Relaxed structures from a DFT study of interstitial C next to interstitial C in SiC (P63mc); 4H polytype

They can include metastable forms, forms that only their symmetry keeps from distorting, and reference structures, such as a clean host or a free molecule. Many lattices were held, and may come from another functional. Learned potentials proposed many of the starting structures, and made any amorphous part.

A supercell with the defect (50 C and 48 Si atoms, charge +2), relaxed in r2SCAN:
98
Lattice="9.2337 5.3311 0 -9.2337 5.3311 0 0 5.3311 10.0772" pbc="T T T"
Si 1.544 2.676 -0.001
Si -4.613 7.995 0.005
C -1.619 2.507 1.844
C -3.253 5.336 1.85
C 0.338 5.522 1.785
C 1.527 2.685 1.897
C 6.16 5.26 1.87
C -6.214 5.368 1.869
C 3.177 5.351 1.878
C -4.615 7.975 1.896
C -1.524 7.974 1.898
C 4.621 7.999 1.902
C 1.605 8.077 1.872
C -0.019 10.673 1.887
Si -0.017 1.783 2.533
Si -2.168 4.075 2.52
Si -4.767 4.445 2.533
Si 1.722 4.437 2.512
Si 4.656 4.401 2.522
Si 6.089 6.974 2.533
Si -6.162 7.114 2.526
Si -3.077 7.088 2.535
Si 3.094 7.118 2.529
Si 0.09 7.268 2.513
Si -1.536 9.761 2.526
Si 1.523 9.827 2.519
C -0.594 4.996 2.616
C -0.909 4.797 3.854
C -2.033 4.155 4.407
C 1.663 4.454 4.401
C 6.086 7.002 4.424
C -6.169 7.11 4.416
C -3.068 7.065 4.424
C 3.075 7.108 4.419
C 0.072 7.205 4.404
C -4.591 9.728 4.412
C -1.54 9.758 4.419
C 1.513 9.817 4.412
C 4.495 9.761 4.42
C -0.03 12.465 4.423
Si -7.697 8.008 5.043
Si -4.623 7.976 5.045
Si -1.531 7.988 5.048
Si -3.265 5.331 5.103
Si 3.166 5.34 5.055
Si 0.326 5.513 5.09
Si 7.603 7.83 5.107
Si 4.59 7.982 5.051
Si 1.587 8.069 5.058
Si -3.088 10.597 5.062
Si -0.02 10.668 5.05
Si 3.019 10.685 5.058
C 0.006 5.332 6.89
C -4.617 7.991 6.926
C -1.534 7.993 6.927
C 1.549 8.013 6.938
C 4.614 7.998 6.931
C -3.076 10.648 6.944
C -6.142 10.669 6.93
C 0 10.668 6.939
C 3.074 10.67 6.934
C 1.542 13.34 6.918
C 6.131 10.655 6.951
C -1.553 13.303 6.96
Si -1.549 6.219 7.531
Si 1.55 11.567 7.545
Si 0.001 14.206 7.542
Si 1.564 6.24 7.568
Si -6.147 8.893 7.553
Si -3.082 8.875 7.557
Si 0.002 8.89 7.561
Si 3.085 8.898 7.572
Si 6.143 8.875 7.574
Si -1.542 11.531 7.585
Si -4.611 11.557 7.562
Si 4.604 11.562 7.577
C -1.534 6.206 9.422
C 1.533 6.231 9.449
C -6.14 8.903 9.444
C -3.078 8.881 9.448
C -4.622 11.561 9.446
C 1.581 11.583 9.425
C 0.004 14.223 9.441
C 0 8.896 9.473
C 3.085 8.894 9.464
C 6.158 8.875 9.459
C -1.532 11.542 9.488
C 4.633 11.56 9.458
Si -1.55 7.975 10.034
Si -3.101 10.656 10.044
Si 0.061 10.696 9.994
Si -0.003 5.334 10.067
Si -4.614 8 10.074
Si 6.164 10.648 10.059
Si -6.16 10.675 10.06
Si 3.109 10.673 10.065
Si -1.531 13.329 10.075
Si 1.561 13.358 10.054

A supercell with the defect (50 C and 48 Si atoms, charge +2), relaxed in HSE06:
98
Lattice="9.2337 5.3311 0 -9.2337 5.3311 0 0 5.3311 10.0772" pbc="T T T"
Si -4.613 7.995 0.004
C -1.616 2.509 1.845
C 0.337 5.522 1.782
C 1.528 2.686 1.897
C -3.249 5.337 1.851
C 6.161 5.259 1.87
C -6.215 5.369 1.868
C 3.178 5.351 1.878
C -4.614 7.975 1.896
C -1.523 7.975 1.898
C 4.625 8.001 1.904
C 1.607 8.078 1.872
C -0.019 10.674 1.887
Si -0.016 1.783 2.534
Si -2.179 4.068 2.527
Si -4.767 4.45 2.532
Si 1.725 4.436 2.512
Si 4.657 4.401 2.521
Si 6.091 6.971 2.532
Si -6.161 7.114 2.526
Si -3.076 7.088 2.535
Si 3.096 7.119 2.529
Si 0.092 7.271 2.513
Si -1.535 9.762 2.526
Si 1.523 9.828 2.519
C -0.58 5.003 2.626
C -0.923 4.791 3.841
C -2.034 4.154 4.411
C 1.659 4.453 4.401
C 6.087 7.002 4.423
C -6.169 7.11 4.416
C -3.068 7.065 4.425
C 3.075 7.107 4.419
C 0.07 7.202 4.404
C -4.591 9.728 4.412
C -1.541 9.758 4.419
C 1.512 9.817 4.412
C 4.495 9.762 4.42
C -0.03 12.464 4.424
Si -7.697 8.008 5.043
Si -4.624 7.976 5.044
Si -1.532 7.988 5.048
Si 4.591 7.983 5.05
Si -3.268 5.333 5.104
Si 3.166 5.338 5.053
Si 0.331 5.517 5.092
Si 7.603 7.827 5.109
Si 1.587 8.07 5.057
Si -3.088 10.596 5.061
Si -0.02 10.667 5.05
Si 3.018 10.685 5.057
C 0.004 5.331 6.89
C -4.617 7.991 6.926
C -1.534 7.993 6.927
C 1.549 8.013 6.937
C 4.613 7.997 6.93
C -3.077 10.648 6.944
C -6.143 10.669 6.929
C 0 10.668 6.94
C 3.074 10.669 6.935
C 1.542 13.341 6.918
C 6.13 10.656 6.953
C -1.553 13.303 6.961
Si -1.55 6.219 7.532
Si 1.55 11.567 7.545
Si 0.001 14.205 7.542
Si 1.564 6.24 7.567
Si -6.147 8.892 7.553
Si -3.082 8.875 7.557
Si 0.002 8.89 7.561
Si 3.084 8.898 7.571
Si 6.143 8.875 7.574
Si -1.543 11.53 7.586
Si -4.612 11.556 7.561
Si 4.603 11.562 7.578
C -1.534 6.206 9.421
C 1.533 6.231 9.448
C -6.14 8.903 9.444
C -3.078 8.881 9.449
C -4.622 11.561 9.445
C 1.581 11.583 9.425
C 0.004 14.223 9.441
C 0 8.895 9.472
C 3.085 8.894 9.464
C 6.158 8.875 9.458
C -1.533 11.542 9.488
C 4.632 11.561 9.459
Si -1.55 7.974 10.034
Si -3.101 10.656 10.044
Si 0.059 10.695 9.99
Si -0.002 5.334 10.067
Si -4.613 8.001 10.074
Si 1.545 8.007 10.075
Si 6.164 10.648 10.058
Si -6.16 10.675 10.059
Si 3.108 10.673 10.065
Si -1.531 13.329 10.075
Si 1.561 13.358 10.054

A supercell with the defect (50 C and 48 Si atoms, charge +2), relaxed in PBEsol:
98
Lattice="9.2337 5.3311 0 -9.2337 5.3311 0 0 5.3311 10.0772" pbc="T T T"
Si -4.613 7.996 0.005
C -1.616 2.498 1.841
C -3.26 5.343 1.847
C 0.34 5.522 1.779
C 1.526 2.685 1.897
C 6.161 5.255 1.868
C -6.218 5.371 1.866
C 3.179 5.354 1.877
C -4.615 7.974 1.896
C -1.525 7.973 1.898
C 4.627 8.002 1.904
C 1.609 8.078 1.871
C -0.02 10.674 1.887
Si -0.014 1.783 2.534
Si -2.186 4.065 2.518
Si -4.772 4.447 2.534
Si 1.72 4.437 2.511
Si 4.655 4.399 2.522
Si 6.089 6.968 2.534
Si -6.162 7.116 2.526
Si -3.076 7.089 2.535
Si 3.095 7.119 2.53
Si 0.09 7.265 2.513
Si -1.535 9.759 2.527
Si 1.521 9.827 2.52
C -0.603 4.995 2.607
C -0.909 4.797 3.86
C -2.036 4.154 4.41
C 1.663 4.451 4.399
C 6.085 7.001 4.423
C -6.169 7.11 4.415
C -3.067 7.066 4.424
C 3.074 7.107 4.419
C 0.07 7.205 4.402
C -4.591 9.726 4.411
C -1.54 9.758 4.419
C 1.51 9.818 4.411
C 4.493 9.76 4.418
C -0.029 12.466 4.424
Si -7.697 8.009 5.042
Si -4.623 7.974 5.044
Si -1.532 7.987 5.048
Si 4.593 7.984 5.049
Si -3.268 5.334 5.105
Si 3.168 5.341 5.054
Si 0.33 5.515 5.095
Si 7.603 7.827 5.11
Si 1.589 8.07 5.059
Si -3.087 10.595 5.063
Si -0.022 10.67 5.051
Si 3.017 10.687 5.059
C 0.006 5.331 6.895
C -4.616 7.992 6.926
C -1.533 7.993 6.927
C 1.549 8.013 6.938
C 4.614 7.998 6.929
C -3.076 10.648 6.945
C -6.143 10.669 6.93
C 0 10.669 6.94
C 3.075 10.669 6.935
C 1.543 13.341 6.918
C 6.131 10.656 6.955
C -1.552 13.304 6.964
Si -1.549 6.218 7.532
Si 1.55 11.568 7.544
Si 0.002 14.206 7.544
Si 1.563 6.24 7.568
Si -6.147 8.893 7.553
Si -3.081 8.875 7.557
Si 0.002 8.89 7.561
Si 3.085 8.898 7.572
Si 6.144 8.876 7.575
Si -1.542 11.531 7.587
Si -4.611 11.558 7.56
Si 4.604 11.563 7.579
C -1.533 6.205 9.421
C 1.533 6.231 9.449
C -6.138 8.903 9.444
C -3.077 8.881 9.449
C -4.623 11.562 9.444
C 1.584 11.585 9.423
C 0.004 14.223 9.443
C 0.001 8.896 9.472
C 3.085 8.895 9.464
C 6.159 8.874 9.459
C -1.532 11.543 9.489
C 4.634 11.562 9.46
Si -1.547 7.974 10.033
Si -3.1 10.658 10.042
Si 0.063 10.697 9.991
Si -0.002 5.334 10.069
Si -4.612 8.001 10.075
Si 1.545 8.007 10.076
Si 6.165 10.648 10.058
Si -6.16 10.676 10.058
Si 3.109 10.674 10.064
Si -1.53 13.329 10.076
Si 1.562 13.358 10.054

A supercell with the defect (50 C and 48 Si atoms, charge +2), relaxed in RPBE:
98
Lattice="9.2337 5.3311 0 -9.2337 5.3311 0 0 5.3311 10.0772" pbc="T T T"
Si -4.613 7.996 0.005
C -1.615 2.498 1.84
C -3.26 5.344 1.846
C 0.34 5.522 1.778
C 1.526 2.685 1.897
C 6.161 5.255 1.868
C -6.218 5.371 1.866
C 3.179 5.354 1.877
C -4.616 7.975 1.896
C -1.525 7.973 1.898
C 4.627 8.002 1.903
C 1.61 8.078 1.871
C -0.02 10.673 1.887
Si -0.014 1.783 2.534
Si -2.188 4.064 2.52
Si -4.771 4.448 2.533
Si 1.72 4.438 2.511
Si 4.655 4.399 2.522
Si 6.089 6.969 2.534
Si -6.163 7.116 2.526
Si -3.076 7.09 2.535
Si 3.096 7.119 2.53
Si 0.09 7.265 2.512
Si -1.535 9.759 2.527
Si 1.521 9.827 2.521
C -0.606 4.993 2.607
C -0.907 4.798 3.863
C -2.038 4.153 4.412
C 1.664 4.45 4.399
C 6.084 7 4.423
C -6.169 7.11 4.415
C -3.067 7.066 4.424
C 3.074 7.107 4.419
C 0.07 7.207 4.403
C -4.591 9.726 4.411
C -1.54 9.758 4.419
C 1.51 9.818 4.411
C 4.492 9.76 4.418
C -0.029 12.466 4.423
Si -7.697 8.008 5.043
Si -4.623 7.974 5.044
Si -1.532 7.987 5.048
Si 4.592 7.984 5.05
Si -3.269 5.334 5.105
Si 3.168 5.341 5.055
Si 0.332 5.516 5.096
Si 7.603 7.826 5.11
Si 1.588 8.07 5.059
Si -3.087 10.594 5.063
Si -0.022 10.67 5.051
Si 3.017 10.687 5.059
C 0.006 5.33 6.895
C -4.616 7.992 6.926
C -1.533 7.993 6.928
C 1.549 8.013 6.938
C 4.614 7.998 6.93
C -3.076 10.648 6.945
C -6.143 10.669 6.93
C 0.001 10.669 6.94
C 3.075 10.669 6.935
C 1.543 13.341 6.918
C 6.132 10.656 6.955
C -1.551 13.304 6.964
Si -1.548 6.219 7.532
Si 1.55 11.568 7.544
Si 0.002 14.206 7.544
Si 1.563 6.24 7.568
Si -6.147 8.893 7.553
Si -3.081 8.875 7.557
Si 0.002 8.89 7.561
Si 3.085 8.898 7.572
Si 6.144 8.876 7.575
Si -1.542 11.531 7.587
Si -4.611 11.558 7.561
Si 4.605 11.562 7.579
C -1.533 6.205 9.421
C 1.533 6.231 9.449
C -6.138 8.903 9.444
C -3.077 8.881 9.448
C -4.623 11.562 9.444
C 1.584 11.585 9.422
C 0.004 14.223 9.443
C 0 8.896 9.472
C 3.085 8.895 9.464
C 6.159 8.874 9.459
C -1.532 11.543 9.489
C 4.634 11.562 9.459
Si -1.547 7.974 10.032
Si -3.1 10.658 10.041
Si 0.063 10.697 9.989
Si -0.002 5.334 10.068
Si -4.612 8.001 10.074
Si 1.545 8.007 10.076
Si 6.165 10.648 10.058
Si -6.16 10.676 10.058
Si 3.109 10.674 10.064
Si -1.53 13.329 10.076
Si 1.562 13.358 10.054
